Relaxed structures from a DFT study of F on O's site next to a vacancy of O in Si2N2O (Cmc21)

They can include metastable forms, forms that only their symmetry keeps from distorting, and reference structures, such as a clean host or a free molecule. Many lattices were held, and may come from another functional. Learned potentials proposed many of the starting structures, and made any amorphous part.

A supercell with the defect (1 F, 64 N, 30 O and 64 Si atoms, charge +1), relaxed in r2SCAN:
159
Lattice="4.4423 8.2515 -9.7118 -4.4423 -8.2515 -9.7118 -13.327 -2.7505 0" pbc="T T T"
N -1.847 -0.682 -18.677
Si -11.764 -3.599 -16.984
Si -10.525 -0.854 -17.03
Si -1.553 -0.85 -16.987
Si -7.333 -0.827 -17.014
O -8.932 -1.106 -16.841
O -13.322 -3.94 -16.686
N -11.406 -2.083 -16.23
N -6.429 -2.073 -16.242
N -2.513 -2.066 -16.247
N -6.918 0.671 -16.246
N -1.914 0.668 -16.234
Si -10.444 -4.68 -14.561
Si -7.308 -4.676 -14.565
Si -11.753 -1.938 -14.551
Si -6.029 -1.917 -14.576
Si -2.882 -1.921 -14.573
Si -10.463 0.82 -14.551
Si -7.306 0.831 -14.578
Si -1.564 0.814 -14.555
O -8.889 1.162 -14.371
O -8.877 -4.348 -14.306
O -4.455 -1.584 -14.338
O 0.005 1.153 -14.3
N -10.809 -6.194 -13.806
N -11.378 -3.445 -13.806
N -6.384 -3.429 -13.817
N -2.515 -3.434 -13.819
N -10.824 -0.688 -13.81
N -6.956 -0.678 -13.816
N -1.939 -0.693 -13.81
N -6.382 2.068 -13.814
N -2.495 2.058 -13.81
Si -2.88 -3.572 -12.15
Si -7.28 -6.352 -12.129
Si -10.431 -6.348 -12.131
Si -11.737 -3.592 -12.13
Si -6.02 -3.569 -12.148
Si -10.461 -0.827 -12.131
Si -7.321 -0.815 -12.143
Si -1.554 -0.833 -12.139
Si -6.009 1.929 -12.139
Si -2.869 1.918 -12.133
Si -1.579 4.676 -12.13
Si 1.566 4.68 -12.129
O -8.855 -6.699 -11.875
O -13.312 -3.924 -11.882
O -4.45 -3.885 -11.876
O -8.889 -1.147 -11.883
O -4.44 1.584 -11.893
O -0.006 4.351 -11.889
N -15.304 -7.578 -11.395
N -11.412 -7.564 -11.389
N -10.784 -4.824 -11.387
N -6.927 -4.825 -11.394
N -11.382 -2.073 -11.384
N -6.394 -2.06 -11.389
N -2.495 -2.067 -11.387
N -10.831 0.687 -11.386
N -6.946 0.693 -11.387
N -1.926 0.683 -11.388
N -6.369 3.446 -11.39
N -2.517 3.438 -11.387
N 1.938 6.197 -11.39
Si -16.462 -10.197 -9.729
Si -14.962 -7.473 -9.729
Si -11.79 -7.44 -9.714
Si -5.743 -7.445 -9.727
Si -10.434 -4.699 -9.71
Si -7.26 -4.727 -9.725
Si -11.74 -1.927 -9.71
Si -6.022 -1.894 -9.727
Si -2.873 -1.899 -9.727
Si -10.461 0.838 -9.71
Si -1.564 0.84 -9.715
Si -7.317 0.851 -9.717
Si -6.037 3.608 -9.71
Si -2.888 3.594 -9.71
Si -1.55 6.338 -9.713
Si 1.6 6.356 -9.709
O -4.447 -1.603 -9.461
O -8.888 1.163 -9.464
O 0.023 6.683 -9.46
O -13.385 -7.206 -9.445
O -8.839 -4.485 -9.424
O 0.011 1.13 -9.448
O -4.461 3.934 -9.445
N -15.49 -8.935 -8.956
N -11.374 -8.936 -8.964
N -10.883 -6.188 -8.962
N -6.717 -6.185 -8.957
N -11.333 -3.433 -8.961
N -6.394 -3.42 -8.966
N -2.509 -3.425 -8.965
N -10.826 -0.676 -8.959
N -6.941 -0.664 -8.957
N -1.947 -0.673 -8.959
N -6.387 2.084 -8.958
N -2.502 2.078 -8.965
N -7.029 4.82 -8.963
N -1.937 4.825 -8.965
N 1.94 4.83 -8.96
Si -7.25 -6.364 -7.322
Si -10.442 -6.344 -7.307
Si -11.731 -3.589 -7.293
Si -6.191 -3.532 -7.301
Si -2.709 -3.532 -7.301
Si -10.464 -0.824 -7.286
Si -7.327 -0.789 -7.288
Si -1.549 -0.799 -7.294
Si -6.003 1.928 -7.288
Si -2.869 1.927 -7.29
Si -1.586 4.676 -7.288
Si 1.561 4.674 -7.288
O -8.842 -6.642 -7.155
O -13.313 -3.918 -7.062
F -4.449 -3.844 -7.065
O -8.886 -1.15 -7.037
O -4.437 1.577 -7.043
O -0.012 4.36 -7.033
N -15.33 -7.59 -6.519
N -10.809 -4.835 -6.539
N -6.899 -4.844 -6.522
N -11.377 -2.077 -6.536
N -6.397 -2.052 -6.525
N -2.492 -2.052 -6.527
N -10.837 0.682 -6.53
N -6.941 0.696 -6.522
N -1.931 0.691 -6.533
N -6.36 3.436 -6.529
N -2.506 3.431 -6.53
Si -10.452 -4.68 -4.865
Si -11.747 -1.927 -4.863
Si -10.463 0.827 -4.855
Si -1.565 0.835 -4.857
Si -7.304 -4.688 -4.839
Si -6.031 -1.914 -4.834
Si -2.87 -1.914 -4.839
Si -7.319 0.837 -4.846
O -8.874 -4.354 -4.637
O -4.45 -1.595 -4.643
O 0.008 1.142 -4.615
O -8.891 1.165 -4.608
N -11.371 -3.436 -4.11
N -6.38 -3.436 -4.103
N -2.51 -3.432 -4.101
N -10.827 -0.687 -4.103
N -6.968 -0.685 -4.094
N -1.944 -0.677 -4.103
N -2.492 2.066 -4.097
Si -11.761 -3.59 -2.443
Si -10.497 -0.847 -2.42
Si -7.346 -0.833 -2.416
Si -1.552 -0.835 -2.435
O -13.321 -3.978 -2.207
O -8.92 -1.174 -2.158
N -11.483 -2.062 -1.678
N -6.386 -2.06 -1.675
N -1.839 0.693 -1.676
